Relaxed structures: In0.1875Ga0.8125As0.25Sb0.75/AlAs on In0.49Ga0.51As(110)

Each layer is strained to the substrate's lattice, and an alloy is one quasirandom cell.

Bulk In0.1875Ga0.8125As0.25Sb0.75, strained in its (110) plane (4 As, 13 Ga, 3 In and 12 Sb atoms), relaxed in r2SCAN+rVV10:
32
Lattice="8.2929 0 0 0 11.728 0 0 0 8.8023" pbc="T T T"
As 2.14 4.262 1.124
Ga 4.019 5.815 1.133
In 0.127 5.88 1.108
As 2.131 10.153 1.115
Sb 6.157 10.183 1.114
Ga 4.03 11.635 1.125
In 0.104 0.029 1.215
Sb 6.159 4.341 1.218
Ga 2.029 2.951 3.246
Sb 4.109 1.387 3.294
Ga 6.292 2.825 3.34
Sb 4.067 7.321 3.291
Ga 6.172 8.798 3.318
Ga 2.105 8.988 3.319
As 0.061 1.499 3.387
Sb 0.057 7.437 3.37
Ga 0.129 0.024 5.387
Sb 6.227 4.46 5.386
Sb 2.08 4.347 5.502
Ga 0.056 5.941 5.481
Ga 4.102 5.927 5.477
As 2.069 10.26 5.462
Sb 6.213 10.296 5.476
Ga 4.012 11.691 5.484
Sb 0.129 1.4 7.619
Sb 0.038 7.41 7.621
Sb 4.021 1.306 7.719
In 6.191 2.936 7.667
Sb 4.096 7.303 7.712
Ga 6.192 8.835 7.677
Ga 2.09 8.984 7.663
Ga 2.109 3.023 7.788

A superlattice of the two layers (32 Al, 40 As, 26 Ga, 6 In and 24 Sb atoms), relaxed in r2SCAN:
128
Lattice="8.2929 0 0 0 11.728 0 0 0 33.3513" pbc="T T T"
In 0.089 5.881 1.039
Ga 4.06 11.724 1.029
In 0.08 0.103 1.14
As 2.135 4.269 1.103
Sb 6.157 4.264 1.118
Ga 4.05 5.814 1.081
As 2.138 10.218 1.119
Sb 6.157 10.197 1.107
Ga 2.028 2.986 3.237
Sb 4.076 7.338 3.245
Sb 4.106 1.407 3.261
Ga 6.294 2.846 3.314
Sb 0.062 7.455 3.314
Ga 6.177 8.836 3.323
Ga 2.114 9.028 3.301
As 0.064 1.515 3.36
Ga 0.13 0.04 5.364
Sb 6.226 4.49 5.354
Ga 0.057 5.97 5.443
Ga 4.099 5.957 5.443
Sb 2.079 4.373 5.492
As 2.071 10.273 5.453
Sb 6.214 10.317 5.482
Ga 4.011 11.711 5.455
Sb 0.127 1.421 7.597
In 6.195 2.97 7.643
Sb 0.036 7.426 7.601
Sb 4.025 1.331 7.692
Sb 4.099 7.324 7.687
Ga 6.194 8.857 7.678
Ga 2.087 9 7.655
Ga 2.106 3.042 7.775
As 2.135 4.294 9.906
Ga 4.021 5.837 9.91
In 0.12 5.913 9.909
As 2.126 10.183 9.902
Sb 6.155 10.199 9.921
Ga 4.031 11.657 9.903
In 0.096 0.058 10.003
Sb 6.158 4.361 10.011
Ga 2.03 2.992 12.03
Sb 4.101 1.408 12.076
Ga 6.288 2.845 12.14
Sb 4.059 7.335 12.075
Ga 6.17 8.811 12.128
Ga 2.106 9.023 12.107
As 0.065 1.537 12.17
Sb 0.062 7.463 12.185
Ga 0.116 0.081 14.176
Sb 6.233 4.473 14.194
As 2.058 10.305 14.246
Ga 4.024 0.002 14.28
Sb 2.063 4.373 14.297
Ga 4.108 5.946 14.266
Ga 0.04 5.981 14.31
Sb 6.227 10.326 14.277
Ga 2.062 8.985 16.408
Sb 0.091 1.356 16.475
Sb 4.055 1.375 16.504
In 6.226 3.037 16.545
Sb 0.013 7.369 16.516
Sb 4.134 7.382 16.46
Ga 6.23 8.932 16.525
Ga 2.065 3.023 16.57
As 2.075 4.411 18.612
Al 4.127 5.834 18.648
As 2.076 10.224 18.583
As 6.218 10.252 18.616
As 6.218 4.494 18.714
Al 0.02 5.822 18.678
Al 0.014 11.61 18.659
Al 4.134 11.615 18.674
As 4.15 1.466 20.575
As 8.291 1.466 20.562
Al 2.075 2.877 20.557
Al 6.219 2.891 20.585
As 0.007 7.337 20.61
As 4.141 7.335 20.599
Al 2.074 8.737 20.56
Al 6.22 8.739 20.567
As 2.074 4.385 22.531
As 2.075 10.267 22.52
As 6.22 10.261 22.526
Al 0 11.694 22.535
Al 4.149 11.692 22.543
As 6.221 4.388 22.557
Al 0.002 5.815 22.555
Al 4.147 5.815 22.552
As 0.001 1.461 24.508
As 4.147 1.46 24.514
Al 2.075 2.89 24.509
Al 6.22 2.888 24.518
As 0.003 7.329 24.507
As 4.145 7.326 24.514
Al 2.075 8.762 24.5
Al 6.22 8.757 24.499
As 2.074 4.39 26.482
As 6.221 4.396 26.476
Al 0.002 5.823 26.467
Al 4.146 5.825 26.486
As 2.074 10.255 26.482
As 6.22 10.259 26.467
Al 0.001 11.686 26.474
Al 4.146 11.687 26.481
As 4.151 1.463 28.448
As 8.29 1.451 28.447
Al 6.222 2.895 28.441
As 8.29 7.323 28.427
Al 6.222 8.759 28.436
Al 2.072 2.881 28.452
As 4.149 7.332 28.454
Al 2.071 8.748 28.456
As 2.08 4.399 30.415
As 6.212 4.405 30.403
Al 0.012 5.816 30.387
Al 4.134 5.817 30.414
As 2.082 10.25 30.433
As 6.211 10.251 30.412
Al 0.011 11.668 30.417
Al 4.136 11.668 30.402
As 0.029 1.537 32.294
Al 6.192 2.806 32.29
As 0.034 7.4 32.266
Al 6.195 8.663 32.318
As 4.111 1.428 32.36
Al 2.099 2.905 32.383
As 4.109 7.274 32.41
Al 2.098 8.776 32.426
